Relaxed point defects in SiGeZn2Ag2Li2O8 (P1)

Each is one defect in a periodic cell, named by the atoms that it adds and removes. Nearby atoms may have rearranged, and its site needn't be the most stable one. Unless it was free, the lattice is the bulk crystal's, which may come from another functional.

Ge in place of one O atom (Ag8Ge5Li8O31Si4Zn8, charge +1, atomic moments summing to 0.7 μB), loosely relaxed in r2SCAN:
64
Lattice="6.7942 5.3114 5.2354 -6.8047 5.3234 -5.2341 -6.8178 -5.31 5.2409" pbc="T T T"
O -5.927 4.181 -3.576
Zn -7.577 3.646 -2.668
Li -4.335 3.675 -2.618
O -2.633 1.344 -0.906
O -9.375 1.33 -0.759
O -2.546 6.656 -0.772
O -7.238 3.617 -0.703
O -4.647 3.591 -0.731
O -5.949 0.591 -0.274
O -5.909 5.953 -0.318
O -12.685 0.69 -0.244
Zn -4.354 1.746 -0.087
Li -0.867 1.795 -0.098
Li -7.603 1.738 0.037
Zn -11.096 1.817 0.025
Si -5.922 4.325 -0.031
Ag -2.622 4.275 0.057
Zn -4.277 7.015 0.092
Li -0.805 7.062 0.089
O 0.75 4.035 1.579
O -5.816 4.089 1.588
O -6.108 -1.293 1.651
O -1.11 1.836 1.828
O -3.951 1.864 1.828
O -7.713 1.48 2.018
O -10.467 2.263 1.997
O -4.064 7.071 2.026
O -1.194 7.148 1.968
O -2.519 -0.708 2.274
O -9.518 -0.644 2.353
O -2.551 4.626 2.386
Li -4.408 -1.767 2.541
Ge -2.539 1.06 2.517
Zn -7.791 -1.709 2.585
Li -4.206 3.649 2.606
Zn -0.889 3.651 2.582
Ag -5.668 0.782 2.735
Ag 0.816 0.948 2.668
Ge -9.27 1.065 2.729
Zn -7.119 3.256 2.721
Ag 0.811 6.261 2.666
Ge -2.596 6.369 2.718
Li 1.908 3.4 2.851
O -2.589 1.362 4.276
O -4.766 -1.743 4.507
O -7.372 -1.645 4.511
O -0.464 3.574 4.507
O -7.197 3.588 4.649
O -4.632 3.651 4.553
O 2.131 3.546 4.7
Ag -2.633 -0.968 4.78
Ag 4.278 4.266 4.946
O -5.963 0.639 4.99
Si -6.046 -0.986 5.206
Li -0.877 1.746 5.212
Zn -4.307 1.786 5.155
Ag -2.523 4.288 5.282
Si 0.785 4.294 5.283
Si -5.902 4.379 5.279
O -1.348 1.788 7.105
O -4.142 1.97 7.096
Ge -2.415 -1.32 7.156
Ge -2.822 1.022 7.81
Ag 0.619 0.951 7.894

Ge in place of one O atom (Ag8Ge5Li8O31Si4Zn8, charge -1, atomic moments summing to 0.7 μB), loosely relaxed in r2SCAN:
64
Lattice="6.7942 5.3114 5.2354 -6.8047 5.3234 -5.2341 -6.8178 -5.31 5.2409" pbc="T T T"
O -5.995 4.057 -3.718
Zn -7.588 3.538 -2.7
Li -4.332 3.783 -2.647
O -2.467 1.892 -0.902
O -9.366 1.266 -0.812
O -4.706 3.55 -0.777
O -7.301 3.563 -0.757
O -2.577 6.611 -0.789
O -12.733 0.625 -0.356
O -5.878 0.597 -0.361
O -5.969 5.879 -0.271
Zn -4.239 1.706 -0.114
Si -5.978 4.247 -0.061
Zn -11.097 1.74 -0.018
Li -7.611 1.689 -0.043
Li -0.752 1.863 -0.047
Ag -2.568 4.244 -0.011
Li -0.802 7.044 0.02
Zn -4.306 6.952 0.078
O -5.895 3.945 1.544
O -5.93 -1.119 1.64
O 0.74 4.01 1.615
O -10.912 1.6 1.947
O -7.937 1.676 1.901
O -3.966 1.747 1.854
O -1.135 1.824 1.883
O -1.1 7.007 1.96
O -4.017 7.087 2.005
O -2.489 -0.775 2.182
O -2.604 4.568 2.314
O -9.346 -0.707 2.457
Zn -7.549 3.555 2.487
Li -4.278 3.565 2.541
Li -4.3 -1.723 2.615
Zn -7.552 -1.499 2.631
Ge -2.539 0.975 2.554
Zn -0.906 3.655 2.611
Ag 1.17 6.198 2.581
Ag 0.677 0.75 2.687
Ge -9.394 1.047 2.689
Ag -5.93 1.02 2.74
Li 1.893 3.09 2.75
Ge -2.569 6.309 2.669
O -2.541 1.192 4.314
O -7.181 -1.618 4.523
O -7.245 3.54 4.476
O -4.654 3.604 4.454
O -4.57 -1.719 4.618
O 1.904 3.331 4.631
O -0.607 3.727 4.565
O -5.837 0.647 5.039
Si -5.966 4.306 5.139
Ag 4.16 4.387 5.146
Zn -4.212 1.785 5.151
Li -0.836 1.801 5.174
Si 0.774 4.309 5.248
Si -5.888 -0.981 5.258
Ag -2.668 4.297 5.39
Ag -2.404 -1.006 5.515
O -1.082 2.085 7.041
O -3.926 2.208 7.014
Ag 0.658 0.869 7.812
Ge -2.537 1.395 7.83
Ge -2.979 -0.839 7.918

Ge in place of one Li atom (Ag8Ge5Li7O32Si4Zn8, charge +3), loosely relaxed in r2SCAN:
64
Lattice="6.7942 5.3114 5.2354 -6.8047 5.3234 -5.2341 -6.8178 -5.31 5.2409" pbc="T T T"
O -5.933 3.957 -3.619
Li -4.271 3.56 -2.609
Zn -7.553 3.747 -2.563
O -2.571 1.328 -0.871
O -9.378 1.394 -0.892
O -2.396 6.682 -0.833
O -4.676 3.523 -0.698
O -7.281 3.595 -0.659
O -12.747 0.57 -0.273
O -5.96 0.59 -0.262
O -5.895 5.903 -0.325
Zn -4.316 1.695 -0.025
Li -0.84 1.731 -0.029
Zn -11.139 1.826 -0.04
Li -7.611 1.753 -0.016
Ag -2.635 4.111 0.032
Si -5.94 4.291 -0.009
Zn -4.395 7.084 0.005
Ge -0.862 7.093 -0.02
O -5.966 -1.292 1.616
O -5.941 4.063 1.618
O 0.775 4.15 1.632
O -1.193 7.151 1.735
O -10.775 1.805 1.928
O -7.9 1.819 1.944
O -3.951 1.785 1.911
O -1.129 1.81 1.882
O -4.001 7.135 1.897
O -2.475 -0.762 2.267
O -2.512 4.605 2.314
O -9.34 -0.726 2.399
Zn -7.629 3.699 2.447
Ag -5.897 0.913 2.538
Zn -7.605 -1.726 2.585
Li -4.302 -1.689 2.616
Ag 0.816 0.947 2.638
Ge -9.333 1.02 2.555
Ge -2.526 0.994 2.597
Li -4.286 3.584 2.575
Zn -0.815 3.594 2.641
Li 2.473 3.61 2.59
Ge -2.632 6.327 2.624
Ag 0.886 6.275 2.769
O -2.537 1.188 4.361
O -7.356 -1.688 4.548
O 2.089 3.533 4.516
O -4.646 3.568 4.523
O -4.738 -1.603 4.584
O -7.252 3.417 4.614
O -0.53 3.589 4.573
O -6.239 0.732 4.987
Li -0.826 1.716 5.205
Zn -4.121 1.829 5.206
Si 0.802 4.273 5.232
Ag 4.058 4.451 5.239
Ag -2.577 -1.06 5.286
Si -6.084 -0.988 5.264
Si -5.896 4.283 5.271
Ag -2.562 4.359 5.27
O -4.013 1.746 7.116
O -1.175 1.786 7.112
O -2.547 -0.761 7.664
Ag 0.785 0.945 7.902
Ge -2.576 1.012 7.859

Ge in place of one Li atom (Ag8Ge5Li7O32Si4Zn8, charge +1), loosely relaxed in r2SCAN:
64
Lattice="6.7942 5.3114 5.2354 -6.8047 5.3234 -5.2341 -6.8178 -5.31 5.2409" pbc="T T T"
O -5.951 4.042 -3.582
Zn -7.598 3.614 -2.588
Li -4.293 3.609 -2.636
O -2.554 1.257 -0.867
O -9.403 1.296 -0.795
O -2.567 6.697 -0.812
O -4.679 3.541 -0.725
O -7.304 3.63 -0.641
O -5.927 0.601 -0.343
O -5.913 5.921 -0.316
O -12.716 0.605 -0.231
Zn -4.292 1.722 -0.052
Zn -11.136 1.741 -0.033
Li -7.639 1.776 -0.011
Li -0.843 1.754 -0.02
Si -5.947 4.299 -0.015
Ag -2.627 4.298 0.005
Zn -4.308 6.98 0.042
Li -0.823 7.07 0.056
O 0.649 3.811 1.493
O -5.963 -1.244 1.567
O -5.86 4.071 1.602
O -4.018 1.731 1.9
O -1.202 1.749 1.893
O -7.957 1.862 1.917
O -10.801 2.071 2.012
O -3.991 7.112 1.954
O -1.125 7.087 1.992
O -2.545 -0.806 2.327
O -9.44 -0.59 2.324
O -2.596 4.591 2.341
Zn -7.681 -1.553 2.489
Ge 2.452 3.927 2.521
Li -4.323 -1.732 2.573
Ge -2.6 0.947 2.617
Ag 0.791 0.904 2.635
Li -4.282 3.562 2.611
Zn -0.96 3.559 2.606
Ag 0.891 6.208 2.572
Ag -5.997 0.952 2.68
Ge -9.37 1.144 2.68
Zn -7.408 3.617 2.662
Ge -2.574 6.338 2.68
O -7.386 -1.676 4.424
O -2.595 1.234 4.37
O -4.739 -1.769 4.507
O 2.072 3.487 4.484
O -0.519 3.605 4.52
O -4.684 3.538 4.573
O -7.281 3.593 4.608
O -5.974 0.578 5.003
Si -6.068 -1.053 5.137
Zn -4.309 1.691 5.2
Li -0.838 1.724 5.187
Si 0.788 4.31 5.197
Ag 4.231 4.282 5.239
Ag -2.67 -1.06 5.272
Si -5.958 4.289 5.276
Ag -2.609 4.256 5.25
O -3.925 1.821 7.131
O -1.114 1.922 7.102
O -2.222 -0.657 7.522
Ge -2.479 1.091 7.845
Ag 0.783 0.951 7.917

Ge in place of one Li atom (Ag8Ge5Li7O32Si4Zn8, charge +2, atomic moments summing to 0.8 μB), loosely relaxed in r2SCAN:
64
Lattice="6.7942 5.3114 5.2354 -6.8047 5.3234 -5.2341 -6.8178 -5.31 5.2409" pbc="T T T"
O -5.957 4.042 -3.607
Zn -7.595 3.62 -2.607
Li -4.314 3.619 -2.628
O -9.388 1.289 -0.809
O -2.588 1.26 -0.832
O -2.552 6.717 -0.827
O -7.297 3.644 -0.659
O -4.677 3.562 -0.694
O -5.925 0.603 -0.348
O -5.906 5.948 -0.324
O -12.722 0.631 -0.224
Zn -11.122 1.73 -0.075
Zn -4.311 1.75 -0.001
Li -0.846 1.743 -0.018
Li -7.635 1.783 -0.035
Si -5.957 4.326 -0.014
Ag -2.602 4.296 -0.019
Zn -4.28 6.962 0.034
Li -0.804 7.088 0.051
O -5.947 -1.301 1.53
O 0.756 3.811 1.525
O -5.936 4.112 1.61
O -4.04 1.744 1.939
O -1.204 1.77 1.889
O -7.959 1.869 1.893
O -3.966 7.13 1.934
O -10.78 2.091 2.014
O -1.095 7.086 1.992
O -9.404 -0.613 2.33
O -2.581 4.599 2.311
O -2.544 -0.781 2.351
Zn -7.65 -1.63 2.5
Ge 2.452 3.831 2.547
Li -4.3 -1.725 2.572
Ag 0.769 0.868 2.628
Ge -2.602 0.975 2.632
Zn -7.489 3.625 2.637
Li -4.309 3.593 2.598
Zn -0.965 3.563 2.599
Ag 0.893 6.149 2.591
Ag -6.022 0.917 2.679
Ge -9.343 1.12 2.676
Ge -2.555 6.343 2.663
O -2.59 1.252 4.388
O 2.096 3.523 4.392
O -4.687 -1.76 4.512
O -7.335 -1.691 4.452
O -0.507 3.594 4.5
O -7.287 3.627 4.566
O -4.681 3.569 4.554
O -5.949 0.582 5.019
Si -6.011 -1.046 5.131
Ag -2.6 -1.043 5.208
Zn -4.307 1.737 5.187
Li -0.839 1.72 5.202
Ag -2.604 4.263 5.246
Si 0.787 4.312 5.171
Si -5.962 4.31 5.254
Ag 4.275 4.291 5.318
O -3.988 1.813 7.14
O -1.159 1.815 7.14
O -2.535 -0.746 7.646
Ag 0.825 0.965 7.927
Ge -2.57 1.084 7.89

Ge in place of one Ag atom (Ag7Ge5Li8O32Si4Zn8, charge +3), loosely relaxed in r2SCAN:
64
Lattice="6.7942 5.3114 5.2354 -6.8047 5.3234 -5.2341 -6.8178 -5.31 5.2409" pbc="T T T"
O -5.993 4.072 -3.676
Zn -7.575 3.589 -2.712
Li -4.352 3.632 -2.631
O -2.582 1.139 -1.007
O -9.339 1.289 -0.897
O -4.968 3.494 -0.768
O -2.579 6.576 -0.801
O -7.642 3.85 -0.534
O -5.917 0.635 -0.28
O -12.695 0.69 -0.278
Zn -4.28 1.736 -0.11
Li -0.756 1.745 -0.061
Ag -2.564 4.222 -0.101
Zn -11.007 1.626 0.011
Li -7.647 1.64 0.024
Si -6.075 4.371 0.038
Zn -4.323 7.03 -0.01
Li -0.81 7.047 -0.035
O -5.913 -1.257 1.586
O -5.995 4.071 1.624
O 0.898 4.084 1.64
O -3.985 1.728 1.893
O -10.794 1.765 1.938
O -8.007 1.831 1.919
O -1.155 1.767 1.948
O -4.014 7.08 1.924
O -1.169 7.134 1.867
O -2.506 4.556 2.214
O -9.317 -0.761 2.449
Li -4.328 -1.784 2.535
Li -4.305 3.622 2.543
Zn -7.53 -1.622 2.626
Ag -6.038 0.93 2.625
Ge -2.573 1.01 2.622
Li 2.43 3.505 2.585
Zn -7.621 3.62 2.562
Zn -0.773 3.656 2.568
Ge -2.568 6.301 2.578
Ag 0.854 0.921 2.67
Ge -9.378 1.005 2.684
Ag 0.783 6.294 2.695
O -2.531 -0.797 2.85
O -6.912 -1.808 4.49
O -2.625 1.09 4.504
O -0.473 3.643 4.517
O 2.156 3.569 4.536
O -7.306 3.702 4.494
O -4.663 3.657 4.505
O -4.214 -1.522 4.823
Ge -2.534 -0.724 4.937
O -5.87 0.642 4.925
O 0.813 0.643 4.959
Ag 4.226 4.137 5.005
Zn -4.425 1.904 5.249
Li -0.71 1.875 5.24
Si 0.855 4.325 5.209
Si -5.973 4.381 5.189
Si -5.799 -0.943 5.29
Ag -2.547 4.307 5.308
O -2.437 -0.567 6.838
O -4.051 1.854 7.134
O -1.14 1.923 7.085
Ge -2.566 1.107 7.687
Ag 0.766 0.968 7.904

Ge in place of one Ag atom (Ag7Ge5Li8O32Si4Zn8, charge +1), loosely relaxed in r2SCAN:
64
Lattice="6.7942 5.3114 5.2354 -6.8047 5.3234 -5.2341 -6.8178 -5.31 5.2409" pbc="T T T"
O -5.936 4.063 -3.647
Zn -7.543 3.587 -2.677
Li -4.282 3.621 -2.635
O -2.572 1.213 -0.866
O -9.372 1.358 -0.869
O -2.565 6.644 -0.878
O -4.661 3.556 -0.678
O -7.29 3.702 -0.697
O -12.73 0.629 -0.296
O -5.927 0.632 -0.273
O -5.902 5.953 -0.276
Zn -11.124 1.74 -0.047
Li -7.605 1.74 -0.022
Zn -4.279 1.724 -0.003
Li -0.841 1.741 0.01
Si -5.929 4.336 0.001
Ag -2.588 4.321 0.01
Zn -4.283 7.075 -0.039
Li -0.836 7.072 -0.039
O -5.967 -1.253 1.608
O -5.951 4.058 1.61
O 0.805 4.051 1.611
O -10.803 1.838 1.891
O -7.982 1.87 1.872
O -4.011 7.093 1.907
O -1.162 7.109 1.875
O -3.987 1.727 1.972
O -1.177 1.764 1.997
O -9.345 -0.69 2.323
O -2.525 -0.831 2.418
O -2.547 4.58 2.363
Li -4.355 -1.762 2.567
Zn -7.614 -1.629 2.607
Ge -9.379 1.066 2.608
Li -4.299 3.583 2.593
Zn -0.824 3.628 2.607
Li 2.471 3.602 2.588
Zn -7.599 3.661 2.598
Ge -2.576 6.343 2.617
Ge -2.578 0.928 2.665
Ag -6.053 0.951 2.659
Ag 0.864 0.955 2.656
Ag 0.802 6.254 2.675
O -2.63 0.966 4.496
O -7.293 3.637 4.535
O -4.67 3.559 4.537
O 2.141 3.595 4.542
O -7.319 -1.7 4.56
O -4.691 -1.708 4.557
O -0.485 3.612 4.552
O -5.965 0.628 4.957
Ge -2.559 -1.047 5.108
Si -6.009 -0.991 5.238
Zn -4.362 1.757 5.244
Li -0.784 1.786 5.246
Ag 4.236 4.245 5.24
Si -5.962 4.319 5.212
Ag -2.59 4.345 5.237
Si 0.836 4.318 5.227
O -1.176 1.877 7.139
O -4.024 1.813 7.168
O -2.494 -0.663 7.316
Ge -2.575 1.059 7.839
Ag 0.779 0.956 7.879

Ge in place of one Ag atom (Ag7Ge5Li8O32Si4Zn8, charge +2, atomic moments summing to 0.9 μB), loosely relaxed in r2SCAN:
64
Lattice="6.7942 5.3114 5.2354 -6.8047 5.3234 -5.2341 -6.8178 -5.31 5.2409" pbc="T T T"
O -5.944 4.074 -3.673
Zn -7.527 3.58 -2.703
Li -4.29 3.634 -2.646
O -2.564 1.164 -0.953
O -9.351 1.357 -0.884
O -2.564 6.612 -0.85
O -4.749 3.547 -0.713
O -7.409 3.786 -0.66
O -5.919 0.646 -0.28
O -12.703 0.67 -0.297
O -5.919 5.971 -0.277
Zn -4.26 1.722 -0.066
Ag -2.556 4.256 -0.059
Zn -11.068 1.722 -0.023
Li -7.618 1.72 -0.004
Li -0.803 1.737 -0.03
Si -5.966 4.362 0.011
Zn -4.284 7.065 -0.025
Li -0.822 7.068 -0.046
O -5.941 -1.239 1.602
O -5.961 4.064 1.608
O 0.837 4.08 1.63
O -3.973 1.713 1.925
O -10.797 1.821 1.913
O -7.988 1.865 1.891
O -4.009 7.093 1.917
O -1.159 7.121 1.864
O -1.169 1.753 1.978
O -9.327 -0.707 2.348
O -2.528 4.577 2.299
Li -4.351 -1.772 2.556
Zn -7.58 -1.618 2.604
Ge -2.575 0.947 2.65
Ge -9.375 1.049 2.633
Ag -6.043 0.961 2.644
Li -4.294 3.598 2.556
Zn -0.81 3.638 2.588
Li 2.432 3.563 2.585
Zn -7.617 3.664 2.561
Ge -2.567 6.333 2.601
O -2.522 -0.846 2.657
Ag 0.866 0.939 2.658
Ag 0.808 6.291 2.682
O -7.165 -1.732 4.538
O -2.637 0.973 4.51
O -4.66 3.606 4.508
O -0.465 3.629 4.533
O -7.293 3.682 4.505
O 2.163 3.602 4.551
O -4.492 -1.605 4.666
Ge -2.551 -0.912 4.945
O -5.932 0.651 4.947
Ag 4.247 4.187 5.127
Zn -4.384 1.826 5.236
Li -0.729 1.825 5.241
Ag -2.564 4.335 5.245
Si 0.85 4.334 5.222
Si -5.955 4.358 5.188
Si -5.931 -0.952 5.268
O -2.454 -0.623 7.039
O -4.027 1.836 7.141
O -1.152 1.905 7.106
Ge -2.562 1.07 7.743
Ag 0.773 0.957 7.88

Ge in place of one Zn atom (Ag8Ge5Li8O32Si4Zn7, charge +2), loosely relaxed in r2SCAN:
64
Lattice="6.7942 5.3114 5.2354 -6.8047 5.3234 -5.2341 -6.8178 -5.31 5.2409" pbc="T T T"
O -5.957 4.046 -3.629
Li -4.309 3.56 -2.649
Zn -7.607 3.688 -2.635
O -2.548 1.305 -0.871
O -9.412 1.374 -0.907
O -2.739 6.638 -0.826
O -4.638 3.542 -0.684
O -7.25 3.78 -0.691
O -5.852 0.524 -0.321
O -12.728 0.606 -0.281
O -5.661 5.998 -0.295
Zn -4.276 1.69 -0.027
Li -0.816 1.742 -0.013
Zn -11.131 1.753 -0.025
Li -7.639 1.813 -0.022
Ag -2.548 4.097 0.026
Si -5.883 4.32 0.002
Ge -4.248 7.059 -0.002
Li -0.765 7.084 -0.015
O -5.972 -1.316 1.631
O 0.834 4.041 1.62
O -5.949 4.141 1.615
O -3.994 7.082 1.753
O -10.85 1.795 1.938
O -7.995 1.831 1.941
O -4.04 1.783 1.915
O -1.218 1.824 1.9
O -1.187 7.189 1.868
O -2.568 -0.741 2.326
O -2.546 4.599 2.321
O -9.351 -0.725 2.388
Ag 0.728 0.942 2.523
Li 2.51 3.613 2.527
Zn -7.626 -1.701 2.625
Li -4.31 -1.668 2.645
Ge -9.416 1.021 2.59
Ge -2.616 1.018 2.636
Li -4.311 3.588 2.621
Zn -0.813 3.629 2.586
Zn -7.599 3.666 2.59
Ge -2.534 6.336 2.604
Ag 0.767 6.273 2.639
Ag -6.011 0.935 2.676
O -2.614 1.268 4.388
O -7.264 3.584 4.529
O -0.488 3.576 4.54
O -7.289 -1.716 4.556
O -4.683 -1.745 4.555
O 2.124 3.363 4.649
O -4.648 3.567 4.56
O -5.969 0.612 4.964
Si -5.978 -1.009 5.241
Zn -4.334 1.719 5.217
Li -0.956 1.789 5.207
Si -5.954 4.289 5.226
Ag -2.605 -1.021 5.272
Ag -2.592 4.299 5.251
Si 0.798 4.254 5.265
Ag 4.366 4.434 5.269
O -1.19 1.815 7.103
O -4.032 1.765 7.159
O -2.549 -0.749 7.617
Ge -2.591 1.017 7.849
Ag 0.718 0.961 7.972

Ge in place of one Zn atom (Ag8Ge5Li8O32Si4Zn7, charge +1, atomic moments summing to 0.6 μB), loosely relaxed in r2SCAN:
64
Lattice="6.7942 5.3114 5.2354 -6.8047 5.3234 -5.2341 -6.8178 -5.31 5.2409" pbc="T T T"
O -5.956 4.043 -3.633
Li -4.311 3.568 -2.644
Zn -7.607 3.681 -2.639
O -2.55 1.307 -0.863
O -9.389 1.369 -0.892
O -2.684 6.657 -0.844
O -4.652 3.533 -0.689
O -7.261 3.727 -0.69
O -5.868 0.529 -0.305
O -12.738 0.61 -0.282
O -5.737 5.978 -0.295
Zn -11.129 1.747 -0.043
Zn -4.28 1.692 -0.021
Li -0.82 1.744 -0.011
Li -7.637 1.794 -0.025
Ag -2.56 4.174 0.025
Si -5.905 4.304 0
Ge -4.255 7.034 -0.012
Li -0.763 7.086 -0.012
O -5.971 -1.313 1.635
O 0.842 4.035 1.615
O -5.952 4.111 1.614
O -3.992 7.101 1.787
O -10.834 1.802 1.911
O -7.985 1.833 1.909
O -4.03 1.788 1.922
O -1.204 1.823 1.9
O -1.18 7.179 1.87
O -2.561 -0.738 2.336
O -2.543 4.592 2.343
O -9.357 -0.725 2.374
Li 2.512 3.603 2.532
Zn -7.631 -1.694 2.626
Li -4.307 -1.665 2.64
Ag 0.757 0.94 2.558
Ge -9.404 1.028 2.584
Ge -2.602 1.021 2.638
Li -4.31 3.59 2.621
Zn -0.807 3.628 2.591
Zn -7.608 3.66 2.589
Ge -2.535 6.337 2.613
Ag 0.772 6.265 2.648
Ag -6.015 0.94 2.671
O -2.609 1.28 4.391
O -4.681 -1.742 4.546
O -7.272 3.59 4.53
O -0.488 3.577 4.548
O -7.29 -1.719 4.56
O 2.129 3.383 4.631
O -4.657 3.568 4.556
O -5.965 0.61 4.965
Si -5.976 -1.011 5.238
Zn -4.332 1.723 5.217
Li -0.961 1.798 5.219
Si -5.962 4.294 5.224
Ag -2.594 4.321 5.246
Ag -2.596 -1.023 5.266
Si 0.807 4.25 5.266
Ag 4.315 4.399 5.253
O -1.194 1.818 7.114
O -4.032 1.772 7.161
O -2.556 -0.746 7.615
Ge -2.594 1.019 7.858
Ag 0.747 0.967 7.944

Zn in place of one Li atom (Ag20Ge10Li19O80Si10Zn21, charge +1), relaxed in r2SCAN:
160
Lattice="6.7929 -5.3228 10.4722 6.8296 5.3094 -10.479 6.7889 10.6288 5.236" pbc="T T T"
Zn 9.337 8.929 -7.887
Ag 7.596 6.189 -7.828
O 11.047 11.887 -6.087
O 6.352 3.603 -5.934
O 8.972 3.554 -5.934
O 8.97 8.861 -5.942
O 7.712 5.921 -5.542
Si 7.675 4.293 -5.258
Zn 9.343 6.983 -5.233
Ag 11.098 9.597 -5.166
O 7.667 4.048 -3.64
O 14.46 14.654 -3.638
O 2.819 1.776 -3.312
O 5.662 1.808 -3.34
O 9.634 1.766 -3.327
O 9.63 7.088 -3.313
O 12.466 7.122 -3.339
O 12.454 12.429 -3.338
O 4.292 4.574 -2.901
O 11.101 4.567 -2.902
O 11.089 9.879 -2.877
Zn 6.027 3.622 -2.655
Li 9.324 3.573 -2.645
Ag 7.617 6.251 -2.575
Ge 11.066 6.322 -2.605
Li 9.317 8.892 -2.626
Zn 12.835 8.934 -2.635
Ge 11.05 11.639 -2.597
Ag 14.43 11.562 -2.584
Zn 12.815 14.239 -2.642
O 4.249 1.282 -0.855
O 11.053 1.275 -0.862
O 11.051 6.593 -0.851
O 11.043 11.919 -0.845
O 6.345 3.597 -0.702
O 8.952 3.552 -0.696
O 13.161 3.591 -0.689
O 8.946 8.869 -0.689
O 13.144 8.913 -0.694
O 0.88 0.601 -0.28
O 7.699 0.598 -0.291
O 7.693 5.919 -0.286
O 14.51 5.908 -0.274
O 14.497 11.23 -0.291
Zn 2.508 1.686 -0.088
Ag 4.263 4.278 -0.065
Li 5.992 1.741 -0.035
Zn 9.326 1.714 -0.038
Li 12.785 1.73 -0.032
Si 7.661 4.297 -0.018
Ag 11.037 4.264 -0.009
Si 14.479 4.29 -0.034
Zn 9.32 7.037 -0.029
Li 5.98 7.066 -0.024
Li 12.786 7.062 -0.022
Si 7.652 9.612 -0.012
Ag 11.036 9.58 0.003
Si 14.464 9.608 -0.016
Zn 16.128 12.341 -0.035
Li 12.786 12.375 -0.02
O 7.646 4.042 1.602
O 14.466 4.016 1.608
O 14.456 9.348 1.602
O 7.64 9.352 1.606
O 2.815 1.783 1.903
O 5.639 1.82 1.882
O 9.621 1.769 1.908
O 12.457 1.805 1.887
O 5.636 7.107 1.9
O 9.613 7.092 1.916
O 12.446 7.124 1.893
O 16.413 7.07 1.905
O 11.091 -0.753 2.33
O 4.276 -0.742 2.334
O 4.242 4.57 2.348
O 11.075 4.574 2.325
O 11.078 9.885 2.337
O 17.893 9.868 2.331
Ge 4.262 1.003 2.628
Ge 11.049 1.002 2.62
Zn 6.038 3.606 2.602
Li 9.307 3.576 2.592
Zn 12.762 3.607 2.594
Ge 11.042 6.33 2.626
Ge 4.223 6.353 2.637
Li 9.302 8.898 2.595
Zn 12.811 8.947 2.589
Li 16.114 8.898 2.59
Ge 11.046 11.641 2.622
Ge 17.853 11.627 2.619
Ag 7.622 0.926 2.653
Ag 7.619 6.252 2.662
Ag 14.402 6.328 2.669
Ag 14.421 11.565 2.651
O 4.228 1.326 4.37
O 11.045 1.283 4.374
O 11.037 6.59 4.381
O 8.94 -1.764 4.549
O 6.323 -1.708 4.546
O 8.937 3.549 4.538
O 6.324 3.603 4.534
O 13.149 3.589 4.52
O 6.318 8.91 4.54
O 8.933 8.865 4.543
O 13.131 8.911 4.537
O 15.745 8.857 4.539
O 7.683 0.606 4.945
O 7.677 5.918 4.948
O 14.501 5.906 4.933
Ag 4.222 -1.053 5.248
Ag 11.033 -1.054 5.235
Si 7.648 -1.017 5.226
Li 5.977 1.749 5.226
Zn 9.316 1.716 5.205
Li 12.78 1.733 5.212
Si 7.649 4.295 5.222
Ag 11.022 4.266 5.243
Si 14.447 4.292 5.217
Zn 9.308 7.03 5.21
Zn 16.121 7.043 5.228
Li 5.964 7.06 5.226
Li 12.772 7.06 5.216
Si 7.638 9.601 5.222
Ag 11.025 9.566 5.224
Si 14.451 9.605 5.219
Ag 17.835 9.581 5.234
O 7.64 -1.27 6.847
O 7.636 4.036 6.837
O 14.464 4.017 6.82
O 14.443 9.349 6.838
O 5.642 -3.512 7.138
O 12.45 1.807 7.127
O 12.444 7.118 7.13
O 9.611 1.77 7.151
O 9.606 7.08 7.151
O 16.408 7.073 7.162
O 11.085 4.563 7.567
Zn 5.998 -1.699 7.829
Li 9.307 -1.736 7.828
Li 9.301 3.582 7.829
Zn 12.815 3.616 7.834
Li 9.291 8.88 7.833
Zn 12.811 8.922 7.835
Li 16.102 8.887 7.837
Ag 7.607 0.945 7.888
Ge 11.046 1.008 7.855
Ag 14.403 6.248 7.902
Ge 11.039 6.319 7.861
O 11.033 1.277 9.615
O 11.027 6.598 9.615
O 8.95 -1.768 9.8
O 8.93 3.56 9.778
O 13.125 3.596 9.776
O 14.479 5.912 10.187
Zn 9.308 1.735 10.426
Zn 16.104 7.031 10.449
Ag 11.021 4.274 10.472
Li 12.764 7.058 10.455
Zn 12.798 3.62 13.064
Ag 14.396 6.245 13.117
